Relaxed surfaces of Zr5B8TlBi (P-6m2)

Miller indices refer to the conventional cell with roughly a = 3.2 Å, c = 44.5 Å. A slab's termination, or an adsorbate's site, needn't be the most stable one. Unless it was free, the lattice is the bulk crystal's, which may come from another functional.

A (0001) slab (16 B, 2 Bi, 2 Tl and 10 Zr atoms), relaxed in r2SCAN+rVV10 with the first 26 atoms held:
30
Lattice="3.2088 0 0 -1.6044 2.7789 0 0 0 56.4219" pbc="T T F"
B 1.604 0.926 11.758
B 0 1.853 11.765
Zr 0 0 13.53
B 1.604 0.926 15.286
B 0 1.853 15.286
Zr 0 0 17.045
B 1.604 0.926 18.808
B 0 1.853 18.807
Zr 0 0 20.571
B 1.604 0.926 22.337
B 0 1.853 22.328
Zr 0 0 24.011
Tl 0 1.853 26.55
Zr 0 0 29.089
B 1.604 0.926 30.764
B 0 1.853 30.772
Zr 0 0 32.529
B 1.604 0.926 34.292
B 0 1.853 34.293
Zr 0 0 36.056
B 1.604 0.926 37.815
B 0 1.853 37.815
Zr 0 0 39.571
B 1.604 0.926 41.342
B 0 1.853 41.335
Zr 0 0 43.041
Bi 0 1.853 7.493
Zr 0 0 10.064
Bi 0 1.853 45.605
Tl 1.604 0.926 49.002

A (10-17) slab (80 B, 10 Bi, 10 Tl and 50 Zr atoms), relaxed in r2SCAN+rVV10 with the first 50 atoms held:
150
Lattice="3.2088 0 0 1.6044 48.7888 0 0 0 27.6767" pbc="T T F"
B 3.209 32.455 11.601
Tl 1.604 16.454 11.715
Bi 1.604 12.669 12.089
Tl 1.604 40.664 12.139
B 1.604 45.266 12.12
Bi 3.209 19.869 12.189
B 3.209 24.513 12.188
Zr 3.209 43.362 12.302
B 1.604 4.052 12.383
Zr 1.604 22.586 12.36
Zr 3.209 2.07 12.531
B 1.604 32.086 12.451
Zr 3.209 30.1 12.597
B 1.604 0.084 12.678
B 1.604 28.118 12.745
Zr 1.604 9.584 12.768
Zr 1.604 37.597 12.826
B 3.209 7.65 12.937
B 3.209 35.684 13.005
B 1.604 48.503 13.527
B 3.209 27.748 13.595
Zr 1.604 25.768 13.744
Zr 3.209 46.516 13.674
B 1.604 7.287 13.79
B 1.604 44.536 13.823
Zr 3.209 5.293 13.933
B 3.209 23.781 13.89
B 1.604 35.323 13.857
Zr 3.209 33.334 14.003
B 1.604 3.313 14.082
B 1.604 31.347 14.149
Tl 3.209 15.346 14.263
Bi 3.209 11.562 14.638
Bi 1.604 18.761 14.738
B 1.604 23.405 14.737
Tl 3.209 39.556 14.688
B 3.209 44.158 14.669
B 3.209 2.944 14.932
Zr 3.209 21.478 14.909
Zr 1.604 42.254 14.851
B 3.209 30.978 14.999
Zr 1.604 0.962 15.08
Zr 1.604 28.992 15.145
B 1.604 47.765 15.227
Zr 3.209 8.476 15.316
B 3.209 27.01 15.294
Zr 3.209 36.489 15.374
B 1.604 6.542 15.486
B 1.604 34.576 15.553
B 3.209 47.395 16.076
Zr 1.604 11.327 7.42
Zr 3.209 32.201 7.612
Zr 1.604 39.533 7.666
B 1.604 30.413 7.826
B 1.604 2.045 7.906
B 3.209 9.761 8
B 3.209 37.875 8.056
B 3.209 1.862 8.359
B 3.209 29.967 8.489
Zr 3.209 48.582 8.628
B 1.604 9.398 8.734
Bi 3.209 13.605 8.739
Zr 1.604 27.989 8.692
B 1.604 37.467 8.776
Zr 3.209 7.415 8.888
B 3.209 26.129 8.947
B 1.604 46.747 8.911
Zr 3.209 35.516 8.95
Tl 3.209 17.866 9.073
B 1.604 33.515 9.088
B 1.604 5.605 9.168
Bi 1.604 21.264 9.243
Tl 3.209 41.797 9.222
B 1.604 25.679 9.594
B 3.209 46.333 9.563
Zr 3.209 23.814 9.828
Zr 1.604 44.479 9.788
B 3.209 5.181 9.859
B 3.209 33.161 9.903
Zr 1.604 3.197 9.974
B 3.209 1.153 10.125
Zr 1.604 31.207 10.117
Zr 3.209 10.704 10.208
B 3.209 29.205 10.205
Zr 3.209 38.724 10.303
B 1.604 8.722 10.397
B 1.604 36.778 10.466
B 1.604 0.796 10.97
B 1.604 28.838 11.045
B 3.209 8.377 11.24
Zr 1.604 47.621 11.187
Zr 3.209 26.885 11.258
B 3.209 36.409 11.295
B 3.209 45.629 11.297
B 1.604 24.905 11.359
Zr 1.604 6.4 11.462
Zr 1.604 34.427 11.461
B 3.209 4.424 11.552
B 1.604 26.631 16.12
Zr 3.209 24.659 16.215
Zr 1.604 45.419 16.218
B 3.209 6.171 16.331
Zr 1.604 4.174 16.421
B 1.604 22.687 16.441
B 3.209 34.234 16.399
B 3.209 43.444 16.389
Zr 1.604 32.222 16.485
B 3.209 2.219 16.631
B 3.209 30.256 16.706
Tl 1.604 14.313 17.247
B 1.604 43.055 17.213
B 3.209 22.326 17.279
Tl 1.604 38.469 17.262
Bi 1.604 10.325 17.403
Zr 3.209 41.141 17.384
B 1.604 1.848 17.469
Zr 1.604 20.373 17.476
B 1.604 29.895 17.549
Zr 1.604 48.633 17.56
Zr 3.209 27.853 17.7
B 1.604 25.869 17.815
B 3.209 46.678 17.778
Zr 1.604 7.23 17.937
Bi 3.209 17.659 17.943
Zr 1.604 35.345 17.992
B 3.209 5.359 18.078
B 3.209 33.475 18.103
B 3.209 25.445 18.512
B 1.604 46.325 18.592
B 1.604 4.896 18.737
Zr 3.209 44.313 18.738
Zr 1.604 23.636 18.799
B 1.604 33.046 18.758
B 1.604 42.36 18.911
Zr 3.209 3.062 18.989
B 3.209 21.667 18.961
Zr 3.209 31.243 19.052
B 1.604 1.079 19.183
B 1.604 29.174 19.32
B 3.209 41.914 19.625
B 1.604 21.25 19.67
B 3.209 0.639 19.848
Tl 3.209 12.273 19.833
B 3.209 28.984 19.771
Tl 3.209 37.477 19.84
Bi 3.209 8.876 20.085
Zr 1.604 40.261 20.072
Zr 3.209 47.637 20.067
Zr 3.209 19.705 20.34
Bi 1.604 17.191 21.156

A (10-17) slab (80 B, 10 Bi, 10 Tl and 50 Zr atoms), relaxed in r2SCAN+rVV10 with the first 50 atoms held:
150
Lattice="3.2088 0 0 1.6044 48.7888 0 0 0 27.6615" pbc="T T F"
B 3.209 8.853 11.599
B 3.209 36.887 11.666
Tl 1.604 20.886 11.78
B 3.209 0.909 12.186
Bi 1.604 17.101 12.155
Tl 1.604 45.096 12.205
Bi 3.209 24.301 12.255
B 3.209 28.945 12.254
B 1.604 8.484 12.449
Zr 1.604 27.017 12.426
Zr 3.209 47.793 12.368
B 1.604 36.518 12.516
Zr 3.209 6.501 12.597
B 1.604 4.516 12.744
Zr 3.209 34.532 12.663
Zr 1.604 14.016 12.834
B 1.604 32.549 12.811
Zr 1.604 42.028 12.892
B 3.209 12.082 13.003
B 3.209 40.116 13.07
B 3.209 4.146 13.593
Zr 1.604 2.159 13.739
B 3.209 32.18 13.66
Zr 1.604 30.2 13.809
B 3.209 0.179 13.888
B 1.604 11.719 13.855
B 1.604 39.754 13.923
Zr 3.209 9.725 13.998
B 3.209 28.213 13.955
B 1.604 7.745 14.148
Zr 3.209 37.766 14.069
B 1.604 35.779 14.215
Tl 3.209 19.778 14.329
Bi 3.209 15.993 14.703
B 3.209 48.59 14.734
Bi 1.604 23.193 14.803
B 1.604 27.837 14.802
Tl 3.209 43.988 14.753
Zr 1.604 46.686 14.916
B 3.209 7.376 14.997
Zr 3.209 25.909 14.974
Zr 1.604 5.394 15.145
B 3.209 35.41 15.065
Zr 1.604 33.424 15.211
B 3.209 3.408 15.292
Zr 3.209 12.908 15.382
B 3.209 31.441 15.359
Zr 3.209 40.92 15.44
B 1.604 10.974 15.551
B 1.604 39.008 15.619
Zr 1.604 15.743 7.464
Zr 3.209 8.581 7.61
Zr 3.209 36.634 7.677
Zr 1.604 43.983 7.749
B 1.604 6.791 7.825
B 1.604 34.845 7.892
B 3.209 14.165 8.044
B 3.209 42.316 8.121
B 3.209 6.344 8.486
B 3.209 34.4 8.555
Zr 1.604 4.364 8.692
B 1.604 13.822 8.797
Bi 3.209 18.016 8.769
Zr 1.604 32.421 8.757
B 1.604 41.904 8.838
B 3.209 2.483 8.945
Zr 3.209 11.876 8.954
B 3.209 30.561 9.012
Zr 3.209 39.952 9.016
B 1.604 9.9 9.091
Tl 3.209 22.281 9.129
B 1.604 37.948 9.152
Bi 1.604 25.693 9.31
Tl 3.209 46.259 9.301
B 1.604 2.04 9.594
B 1.604 30.11 9.659
Zr 3.209 0.178 9.833
B 3.209 9.541 9.905
Zr 3.209 28.245 9.893
B 3.209 37.594 9.968
Zr 1.604 7.593 10.116
B 3.209 5.589 10.203
Zr 1.604 35.639 10.182
Zr 3.209 15.131 10.259
B 3.209 33.637 10.271
Zr 3.209 43.16 10.371
B 1.604 13.164 10.466
B 1.604 41.212 10.531
B 1.604 5.226 11.045
B 1.604 33.27 11.111
Zr 3.209 3.273 11.25
B 3.209 12.806 11.293
Zr 3.209 31.317 11.323
B 1.604 1.291 11.354
B 1.604 29.336 11.424
B 3.209 40.843 11.36
Zr 1.604 10.811 11.465
Zr 1.604 38.86 11.525
B 1.604 3.023 16.12
Zr 3.209 1.046 16.22
B 1.604 31.063 16.185
Zr 3.209 29.091 16.281
B 3.209 10.623 16.392
B 3.209 47.874 16.443
Zr 1.604 8.611 16.484
B 1.604 27.118 16.507
B 3.209 38.666 16.464
Zr 1.604 36.653 16.551
B 3.209 6.646 16.704
B 3.209 34.688 16.772
Tl 1.604 18.714 17.323
B 3.209 26.757 17.345
Tl 1.604 42.901 17.329
B 1.604 47.501 17.283
Bi 1.604 14.782 17.447
Zr 3.209 45.572 17.433
B 1.604 6.281 17.547
Zr 1.604 24.804 17.541
B 1.604 34.327 17.614
Zr 3.209 4.237 17.698
B 1.604 2.245 17.834
Zr 3.209 32.284 17.765
B 1.604 30.3 17.881
Zr 1.604 11.712 17.992
Bi 3.209 22.088 18.003
B 3.209 9.851 18.103
Zr 1.604 39.775 18.057
B 3.209 37.907 18.169
B 3.209 1.822 18.526
B 3.209 29.877 18.577
B 1.604 9.419 18.768
B 1.604 37.477 18.823
Zr 3.209 48.779 18.806
Zr 1.604 28.068 18.865
Zr 3.209 7.622 19.049
B 3.209 26.099 19.027
B 1.604 46.774 18.958
Zr 3.209 35.675 19.117
B 1.604 5.555 19.314
B 1.604 33.606 19.386
B 1.604 25.681 19.735
B 3.209 46.314 19.663
B 3.209 5.362 19.767
B 3.209 33.416 19.836
Tl 3.209 16.677 19.915
Tl 3.209 41.908 19.903
Zr 1.604 44.695 20.139
Bi 3.209 13.323 20.179
Zr 3.209 24.134 20.403
Bi 1.604 21.614 21.203

A (10-15) slab (64 B, 8 Bi, 8 Tl and 40 Zr atoms), relaxed in r2SCAN+rVV10 with the first 46 atoms held:
120
Lattice="3.2088 0 0 1.6044 46.851 0 0 0 25.4903" pbc="T T F"
Zr 1.604 14.925 10.819
B 1.604 40.072 10.869
B 1.604 9.384 11.039
Zr 1.604 34.477 11.071
B 3.209 13.021 11.198
B 1.604 28.878 11.273
Zr 3.209 7.43 11.402
B 3.209 32.522 11.434
B 3.209 1.826 11.601
Tl 3.209 20.816 11.679
Zr 3.209 26.981 11.653
B 1.604 5.472 11.763
Bi 1.604 24.262 11.779
B 3.209 39.805 11.756
Zr 3.209 46.803 11.989
B 1.604 12.753 12.085
Zr 1.604 37.845 12.117
Tl 1.604 44.104 12.121
B 1.604 32.247 12.319
Zr 3.209 10.787 12.444
Bi 3.209 17.094 12.463
B 3.209 35.885 12.479
B 3.209 5.196 12.648
Zr 3.209 30.295 12.683
B 1.604 8.835 12.808
Zr 1.604 3.238 13.009
B 1.604 28.336 13.044
Zr 1.604 41.13 13.137
B 3.209 1.285 13.373
B 1.604 35.611 13.363
Zr 3.209 14.101 13.473
B 3.209 39.248 13.523
B 3.209 8.56 13.692
Zr 3.209 33.652 13.725
B 1.604 12.197 13.852
B 3.209 28.054 13.926
Zr 1.604 6.606 14.055
B 1.604 31.698 14.088
B 1.604 1.002 14.255
Tl 1.604 19.992 14.333
Zr 1.604 26.157 14.307
B 3.209 4.648 14.417
Bi 3.209 23.438 14.433
B 1.604 38.981 14.41
Zr 1.604 45.979 14.643
B 3.209 11.929 14.739
Zr 1.604 4.795 7.829
Zr 1.604 42.56 7.807
B 1.604 10.286 7.854
Zr 3.209 15.334 7.971
B 1.604 29.82 8.107
B 3.209 3.022 8.227
B 1.604 37.114 8.236
B 3.209 10.137 8.333
Zr 3.209 35.352 8.415
B 3.209 40.998 8.381
B 3.209 29.663 8.581
B 1.604 13.83 8.684
Tl 1.604 21.182 8.744
Zr 1.604 8.143 8.797
Bi 3.209 25.104 8.775
B 1.604 2.659 8.921
B 1.604 33.463 8.904
Bi 1.604 17.723 8.951
Zr 1.604 27.719 9.052
B 1.604 40.636 9.136
Tl 3.209 44.96 9.089
B 3.209 6.226 9.161
Zr 3.209 0.827 9.35
Zr 3.209 38.618 9.392
B 3.209 13.552 9.475
B 3.209 33.124 9.615
Zr 1.604 11.609 9.793
B 1.604 36.68 9.899
B 1.604 5.963 10.012
Zr 1.604 31.177 10.015
B 3.209 9.631 10.155
Zr 3.209 4.063 10.43
B 3.209 29.149 10.393
Zr 3.209 41.996 10.534
B 1.604 2.104 10.744
B 3.209 36.413 10.741
Zr 3.209 36.997 14.706
Tl 3.209 43.287 14.821
Zr 1.604 9.953 15.022
B 3.209 31.436 14.976
B 1.604 35.065 15.092
B 1.604 4.385 15.297
Zr 1.604 29.451 15.261
B 3.209 8.053 15.442
Bi 1.604 16.289 15.393
Zr 3.209 2.395 15.682
B 3.209 27.536 15.672
B 3.209 34.79 15.933
Zr 3.209 40.215 15.88
B 1.604 0.431 16.018
Zr 1.604 13.154 16.212
B 1.604 38.361 16.233
B 1.604 7.784 16.289
B 3.209 11.305 16.536
B 1.604 27.258 16.52
Zr 1.604 32.842 16.463
Zr 3.209 5.863 16.652
B 3.209 0.074 16.79
B 3.209 30.836 16.764
B 3.209 37.977 16.903
Zr 3.209 25.396 16.955
B 1.604 3.875 17.125
B 1.604 10.928 17.243
Tl 3.209 21.585 17.297
Zr 1.604 36.115 17.409
Zr 3.209 45.337 17.406
B 1.604 30.445 17.47
Tl 1.604 42.534 17.501
B 3.209 3.739 17.612
Zr 3.209 9.184 17.63
B 3.209 34.362 17.595
Zr 3.209 28.694 17.862
Bi 3.209 15.109 18.063
Bi 1.604 23.846 19.103

A (10-16) slab (64 B, 8 Bi, 8 Tl and 40 Zr atoms), relaxed in r2SCAN+rVV10 with the first 46 atoms held:
120
Lattice="3.2088 0 0 0 47.7489 0 0 0 25.3632" pbc="T T F"
B 1.604 36.936 11.137
B 0 13.214 11.194
Tl 1.604 21.287 11.237
Zr 1.604 42.459 11.218
B 1.604 5.638 11.336
B 0 29.36 11.279
Zr 1.604 11.231 11.443
Zr 0 34.96 11.389
Bi 0 24.723 11.528
B 0 40.558 11.498
Zr 0 3.662 11.588
Zr 1.604 27.444 11.554
B 1.604 32.989 11.643
B 0 9.262 11.698
B 1.604 1.692 11.843
Bi 1.604 17.528 11.813
B 1.604 40.243 12.369
B 0 32.665 12.511
B 1.604 8.938 12.566
Zr 0 38.265 12.621
B 0 1.361 12.708
Zr 1.604 14.483 12.655
Zr 0 6.967 12.82
Zr 1.604 30.696 12.766
B 0 12.561 12.928
B 1.604 36.288 12.873
B 0 28.719 13.018
Tl 0 44.514 12.973
Zr 1.604 47.217 12.991
B 1.604 4.991 13.072
B 0 35.966 13.741
B 1.604 12.244 13.798
Tl 0 20.316 13.841
Zr 0 41.488 13.822
B 0 4.667 13.94
B 1.604 28.389 13.883
Zr 0 10.26 14.047
Zr 1.604 33.99 13.993
Bi 1.604 23.752 14.132
B 1.604 39.588 14.102
Zr 1.604 2.691 14.192
Zr 0 26.474 14.158
B 0 32.018 14.247
B 1.604 8.291 14.302
B 0 0.722 14.447
Bi 0 16.557 14.417
Tl 0 46.425 7.517
Zr 1.604 1.569 7.727
B 0 3.219 7.694
Zr 0 8.791 7.724
Zr 1.604 32.552 7.675
B 1.604 7.055 8.039
B 0 14.285 8.045
B 0 30.772 7.973
B 1.604 38.021 8.008
Tl 0 21.657 8.317
B 1.604 14.102 8.527
B 0 37.853 8.479
Zr 0 43.268 8.491
Bi 1.604 25.89 8.575
B 1.604 30.362 8.643
B 0 6.628 8.728
Zr 1.604 35.832 8.837
Zr 1.604 4.627 8.928
Zr 0 12.12 8.884
Bi 0 18.362 8.85
Zr 0 28.509 8.969
B 1.604 41.624 9.013
B 1.604 10.164 9.14
B 0 33.897 9.088
B 0 2.653 9.319
B 0 41.253 9.757
B 1.604 33.583 9.922
B 0 9.856 9.97
Zr 0 15.456 9.973
Zr 1.604 39.256 10.003
B 1.604 2.315 10.131
Zr 0 31.662 10.234
Tl 1.604 45.45 10.22
Zr 1.604 7.928 10.292
B 1.604 13.521 10.319
B 0 37.241 10.27
Zr 0 0.418 10.394
B 1.604 29.687 10.44
B 0 5.942 10.467
B 0 39.264 14.94
B 1.604 31.71 15.112
B 0 7.961 15.164
Zr 1.604 37.299 15.152
B 1.604 0.436 15.273
Zr 0 13.502 15.293
Zr 1.604 5.941 15.421
Zr 0 29.7 15.376
B 1.604 11.586 15.503
B 0 35.376 15.465
B 1.604 27.738 15.627
B 0 3.982 15.712
Tl 1.604 43.579 15.796
Zr 0 46.316 15.838
B 0 11.272 16.319
B 1.604 35.066 16.301
B 1.604 3.606 16.414
B 0 27.328 16.357
Zr 1.604 40.462 16.369
Zr 0 33.124 16.547
Zr 1.604 9.345 16.607
B 0 38.621 16.737
Zr 0 1.742 16.81
Tl 1.604 20.229 16.937
Zr 1.604 25.671 16.851
B 1.604 31.104 16.906
B 1.604 47.686 16.931
B 0 7.334 16.951
B 1.604 7.144 17.427
B 0 30.945 17.381
B 1.604 38.218 17.408
Bi 1.604 15.119 17.594
Bi 0 23.149 17.682
Zr 0 36.423 17.707
Zr 1.604 12.234 17.84

A (10-13) slab (64 B, 8 Bi, 8 Tl and 40 Zr atoms), relaxed in r2SCAN+rVV10 with the first 46 atoms held:
120
Lattice="3.2088 0 0 1.6044 45.5133 0 0 0 25.501" pbc="T T F"
B 3.209 35.696 10.877
Zr 1.604 40.981 10.919
B 3.209 5.915 10.982
Zr 1.604 11.273 11.038
Zr 3.209 26.756 11.096
B 1.604 32.064 11.142
B 1.604 2.276 11.246
Bi 1.604 24.071 11.538
B 3.209 39.157 11.522
B 3.209 9.377 11.627
Zr 1.604 14.685 11.673
Zr 3.209 30.168 11.731
Zr 3.209 0.46 11.85
Tl 3.209 20.636 11.84
B 1.604 35.527 11.788
B 1.604 5.745 11.892
B 3.209 12.838 12.271
B 1.604 28.264 12.319
Tl 3.209 43.308 12.295
Zr 3.209 33.623 12.375
B 1.604 38.996 12.434
Zr 3.209 3.842 12.48
B 1.604 9.208 12.537
B 1.604 31.725 12.964
Zr 3.209 37.09 13.021
B 1.604 1.945 13.069
Zr 3.209 7.309 13.126
Bi 3.209 17.031 13.053
B 1.604 12.676 13.183
B 3.209 28.087 13.228
B 1.604 35.187 13.609
B 1.604 5.406 13.713
Zr 3.209 40.472 13.651
Zr 3.209 10.764 13.77
Zr 1.604 26.247 13.828
B 3.209 31.555 13.874
B 3.209 1.767 13.978
Bi 3.209 23.562 14.269
B 1.604 38.648 14.254
B 1.604 8.868 14.358
Zr 3.209 14.176 14.405
Zr 1.604 29.659 14.463
B 3.209 35.018 14.52
B 3.209 5.236 14.624
Tl 1.604 20.127 14.572
Zr 3.209 45.464 14.582
Bi 3.209 17.761 7.127
Zr 3.209 38.048 7.68
Zr 3.209 8.27 7.791
B 1.604 13.492 7.877
B 1.604 32.706 7.872
B 1.604 2.836 7.984
B 3.209 29.046 7.975
Zr 3.209 41.327 8.193
Zr 3.209 11.785 8.309
Zr 1.604 27.404 8.314
B 3.209 32.591 8.347
B 1.604 36.34 8.289
B 1.604 6.582 8.392
Bi 3.209 24.745 8.41
B 3.209 2.761 8.479
Tl 1.604 20.611 8.565
Zr 3.209 14.981 8.663
B 1.604 39.607 8.848
B 1.604 9.851 8.947
Zr 1.604 30.572 8.955
B 3.209 36.082 9.047
Zr 1.604 0.891 9.154
B 3.209 6.317 9.163
Tl 1.604 43.76 9.263
B 1.604 13.296 9.594
Zr 1.604 4.406 9.727
B 3.209 28.747 9.678
Zr 1.604 34.21 9.658
B 3.209 39.456 9.726
B 3.209 9.699 9.819
Bi 1.604 17.473 10.058
B 3.209 32.227 10.22
B 3.209 2.442 10.344
Zr 1.604 37.615 10.363
Zr 1.604 7.837 10.47
B 3.209 13.17 10.468
B 1.604 28.573 10.538
B 1.604 12.347 14.958
B 3.209 27.771 15.023
Zr 1.604 33.092 15.033
Zr 1.604 3.314 15.138
Tl 1.604 42.818 15.073
B 3.209 38.5 15.172
B 3.209 8.704 15.277
B 3.209 31.226 15.687
B 3.209 1.469 15.782
Zr 1.604 6.723 15.841
B 3.209 12.189 15.83
Zr 1.604 36.518 15.758
B 1.604 27.598 15.887
Bi 1.604 16.314 16.285
B 3.209 34.608 16.335
B 3.209 4.851 16.45
Zr 1.604 40.03 16.443
Zr 1.604 10.359 16.549
B 1.604 31.067 16.559
B 1.604 1.312 16.658
Zr 3.209 25.886 16.77
B 3.209 38.132 17.046
B 1.604 34.342 17.108
B 1.604 4.593 17.21
B 3.209 8.333 17.156
Zr 1.604 13.462 17.226
Zr 3.209 29.106 17.186
Zr 1.604 45.094 17.351
B 3.209 11.874 17.519
B 1.604 38.018 17.536
B 1.604 8.22 17.631
Tl 3.209 20.226 17.568
Bi 1.604 23.269 17.576
B 1.604 27.407 17.602
Zr 3.209 32.654 17.711
Zr 3.209 2.887 17.818
Tl 3.209 42.436 17.84

A (10-14) slab (64 B, 8 Bi, 8 Tl and 40 Zr atoms), relaxed in r2SCAN+rVV10 with the first 42 atoms held:
120
Lattice="3.2088 0 0 0 46.1033 0 0 0 25.7639" pbc="T T F"
Zr 1.604 41.629 11.003
Zr 0 7.885 11.21
Zr 0 30.787 11.172
B 1.604 36.133 11.546
B 0 39.773 11.496
B 1.604 13.239 11.585
B 1.604 28.851 11.646
B 0 2.302 11.732
B 1.604 5.951 11.684
Bi 0 17.595 11.713
Zr 0 34.198 12.02
Zr 0 11.297 12.057
Zr 1.604 0.454 12.227
B 1.604 39.558 12.397
B 1.604 9.369 12.533
B 0 28.621 12.543
B 1.604 32.268 12.495
Tl 0 43.87 12.514
B 0 5.727 12.582
Zr 0 14.665 12.894
Zr 0 37.621 12.87
Zr 1.604 26.749 13.032
Zr 1.604 3.793 13.056
Bi 0 24.042 13.314
B 1.604 35.685 13.344
B 0 9.146 13.432
B 1.604 12.786 13.381
Tl 1.604 20.595 13.413
B 0 32.044 13.394
B 0 1.864 13.532
Zr 0 40.959 13.699
Zr 1.604 7.215 13.907
Zr 1.604 30.117 13.869
B 0 35.463 14.243
B 1.604 39.103 14.193
B 0 12.569 14.282
B 0 28.181 14.343
B 1.604 1.632 14.428
B 0 5.281 14.38
Bi 1.604 16.925 14.41
Zr 1.604 33.528 14.717
Zr 1.604 10.627 14.754
Zr 0 15.579 7.339
Bi 0 25.838 7.268
Zr 1.604 28.35 7.638
Tl 1.604 22.488 7.683
Zr 1.604 5.088 7.787
B 1.604 14.136 8.144
B 0 10.324 8.234
B 0 33.248 8.214
B 0 3.331 8.286
Bi 1.604 18.02 8.292
B 1.604 36.947 8.331
Zr 0 42.082 8.269
Zr 1.604 8.612 8.519
Zr 1.604 31.535 8.493
B 0 36.804 8.794
B 0 13.871 8.934
B 1.604 40.518 8.911
B 1.604 3.002 9.002
B 0 6.607 9.027
B 0 29.591 9.001
Zr 1.604 34.729 9.237
Zr 1.604 11.889 9.288
Tl 1.604 44.547 9.446
Zr 0 1.192 9.534
B 0 40.232 9.704
B 1.604 6.389 9.89
B 0 10.018 9.92
B 1.604 29.338 9.854
B 0 32.897 9.891
Zr 1.604 15.363 10.189
Zr 1.604 38.332 10.204
Zr 0 27.457 10.26
Zr 0 4.486 10.428
Tl 0 21.109 10.429
Bi 1.604 24.787 10.391
B 0 36.329 10.635
B 0 13.444 10.683
B 1.604 32.686 10.747
B 1.604 9.789 10.773
B 1.604 2.542 10.854
Zr 0 45.846 14.86
B 0 31.633 15.145
B 0 38.889 15.089
B 0 8.738 15.188
B 1.604 27.949 15.248
B 1.604 5.081 15.292
Tl 1.604 43.184 15.26
Zr 1.604 36.921 15.494
Zr 0 3.058 15.735
Zr 1.604 13.907 15.671
Zr 0 25.976 15.734
B 1.604 8.542 16.048
B 1.604 31.415 16
B 0 35.021 16.032
B 0 12.086 16.142
B 1.604 1.128 16.191
Bi 1.604 23.355 16.331
Tl 0 19.578 16.396
Zr 1.604 40.209 16.5
Zr 0 29.57 16.634
Zr 0 6.689 16.684
B 1.604 11.771 16.862
B 1.604 34.802 16.892
B 0 38.372 16.917
B 0 0.801 16.969
B 1.604 4.613 17.134
B 1.604 27.491 17.084
Bi 0 16.075 17.322
Zr 0 32.811 17.405
Zr 0 9.945 17.46
B 0 27.35 17.546
B 0 4.472 17.596
B 1.604 38.027 17.642
B 1.604 8.198 17.736
B 1.604 31.106 17.685
Zr 1.604 45.364 17.681
Tl 0 42.593 17.977
Zr 0 36.308 18.143

A (10-11) slab (64 B, 8 Bi, 8 Tl and 40 Zr atoms), relaxed in r2SCAN+rVV10 with the first 56 atoms held:
120
Lattice="3.2088 0 0 1.6044 44.8294 0 0 0 28.6335" pbc="T T F"
B 1.604 10.841 11.888
B 1.604 40.165 11.853
Zr 3.209 27.853 12.017
B 1.604 14.355 12.107
Zr 3.209 31.317 12.232
B 3.209 3.746 12.376
Bi 1.604 18.612 12.371
Zr 3.209 34.825 12.45
B 3.209 7.268 12.594
Zr 3.209 38.345 12.668
B 3.209 10.784 12.813
Bi 1.604 25.242 12.783
Zr 3.209 41.778 12.882
B 3.209 14.304 13.031
B 1.604 29.499 13.047
Zr 1.604 2.017 13.196
B 1.604 33.012 13.265
Zr 1.604 5.451 13.41
Tl 3.209 21.869 13.501
B 1.604 36.527 13.484
Zr 1.604 8.971 13.628
B 1.604 40.041 13.702
Zr 1.604 12.479 13.846
B 3.209 29.434 13.971
Tl 1.604 44.255 13.964
Zr 1.604 15.943 14.061
B 3.209 3.64 14.225
B 3.209 32.955 14.19
B 3.209 7.154 14.444
B 3.209 36.471 14.408
B 3.209 39.993 14.627
B 3.209 10.669 14.662
Zr 1.604 27.681 14.79
B 3.209 14.183 14.88
Zr 1.604 31.145 15.005
B 1.604 3.574 15.149
Bi 3.209 18.439 15.144
Zr 1.604 34.653 15.223
B 1.604 7.096 15.368
Zr 1.604 38.173 15.442
B 1.604 10.611 15.586
Bi 3.209 25.069 15.556
Zr 1.604 41.606 15.655
B 1.604 14.132 15.805
B 3.209 29.326 15.821
Zr 3.209 1.845 15.97
B 3.209 32.84 16.039
Zr 3.209 5.278 16.183
Tl 1.604 21.697 16.275
B 3.209 36.355 16.257
Zr 3.209 8.798 16.402
B 3.209 39.869 16.475
Zr 3.209 12.307 16.62
B 1.604 29.262 16.745
Tl 3.209 44.083 16.737
Zr 3.209 15.77 16.835
B 1.604 29.889 7.887
B 3.209 29.849 8.397
B 1.604 40.313 8.543
B 3.209 40.284 9.049
B 3.209 4.003 9.071
Zr 1.604 28.055 9.248
Zr 1.604 31.532 9.525
B 1.604 3.97 9.576
Bi 3.209 25.464 9.583
B 3.209 14.516 9.746
Zr 1.604 34.992 9.797
Zr 1.604 38.472 9.95
Zr 1.604 41.941 10.114
B 1.604 14.476 10.241
B 3.209 29.69 10.278
Zr 3.209 2.195 10.431
Tl 1.604 22.224 10.51
B 3.209 33.218 10.543
Zr 3.209 5.657 10.692
B 3.209 36.665 10.758
B 3.209 40.204 10.942
Zr 3.209 9.139 10.972
Tl 3.209 44.44 10.966
Zr 3.209 12.637 11.125
B 1.604 29.623 11.185
Zr 3.209 16.141 11.338
B 1.604 33.148 11.432
B 1.604 3.819 11.467
B 1.604 36.626 11.644
B 1.604 7.355 11.718
B 1.604 3.45 16.983
B 1.604 32.76 16.951
B 1.604 6.956 17.226
B 1.604 36.323 17.173
B 1.604 10.514 17.442
B 1.604 39.838 17.354
Zr 3.209 27.51 17.537
B 1.604 14.014 17.627
Zr 3.209 30.922 17.713
B 3.209 3.384 17.868
Zr 3.209 34.481 17.983
B 3.209 6.888 18.135
Zr 3.209 38.051 18.148
B 3.209 10.456 18.35
Bi 1.604 18.184 18.276
Zr 3.209 41.408 18.409
B 3.209 13.963 18.504
Zr 1.604 1.697 18.724
Tl 3.209 23.911 18.787
Zr 1.604 5.051 18.883
B 1.604 32.601 18.85
B 1.604 36.25 19.07
Zr 1.604 8.622 19.16
Zr 1.604 12.18 19.316
B 3.209 32.602 19.363
Tl 1.604 43.907 19.547
Zr 1.604 15.46 19.641
B 3.209 36.185 19.581
B 3.209 6.73 20.023
Bi 1.604 26.525 19.995
B 3.209 10.385 20.251
B 1.604 6.731 20.535
B 1.604 10.323 20.76
Bi 3.209 17.261 21.514
